Relaxed crystal structures

KAuSe2 (P4/mbm), relaxed in r2SCAN+rVV10:
{"group": "P4/mbm", "cell": {"a": 7.645, "c": 3.679}, "sites": [["K", "2a", 0, 0, 0], ["Au", "2d", 0, 0.5, 0], ["Se", "4h", 0.155, 0.655, 0.5]]}

KNbSe2 (P-6m2), relaxed in r2SCAN+rVV10:
{"group": "P-6m2", "cell": {"a": 3.605, "c": 8.008}, "sites": [["K", "1f", "2/3", "1/3", 0.5], ["Nb", "1a", 0, 0, 0], ["Se", "2h", "1/3", "2/3", 0.2021]]}

KBSe2 (Fddd), relaxed in r2SCAN+rVV10:
{"group": "Fddd", "origin": 1, "cell": {"a": 12.676, "b": 22.584, "c": 5.519}, "sites": [["K", "16f", 0, 0.6824, 0], ["B", "8a", 0, 0, 0], ["B", "8b", 0, 0, 0.5], ["Se", "32h", 0.0828, 0.0505, 0.2517]]}

K2TeSe3 (Pnma), relaxed in r2SCAN+rVV10:
{"group": "Pnma", "cell": {"a": 9.692, "b": 7.454, "c": 11.287}, "sites": [["K", "4c", 0.653, 0.25, 0.3747], ["K", "4c", 0.9419, 0.25, 0.6724], ["Te", "4c", 0.2535, 0.25, 0.4645], ["Se", "4c", 0.0129, 0.25, 0.3901], ["Se", "8d", 0.3488, 0.9797, 0.3628]]}

K2TeSe4 (C2/m), relaxed in r2SCAN+rVV10:
{"group": "C2/m", "cell": {"a": 11.134, "b": 8.356, "c": 5.244, "beta": 121.87}, "sites": [["K", "4i", 0.1784, 0.5, 1.024], ["Te", "2a", 0, 0, 0], ["Se", "8j", 0.0884, 0.2445, 0.4367]]}
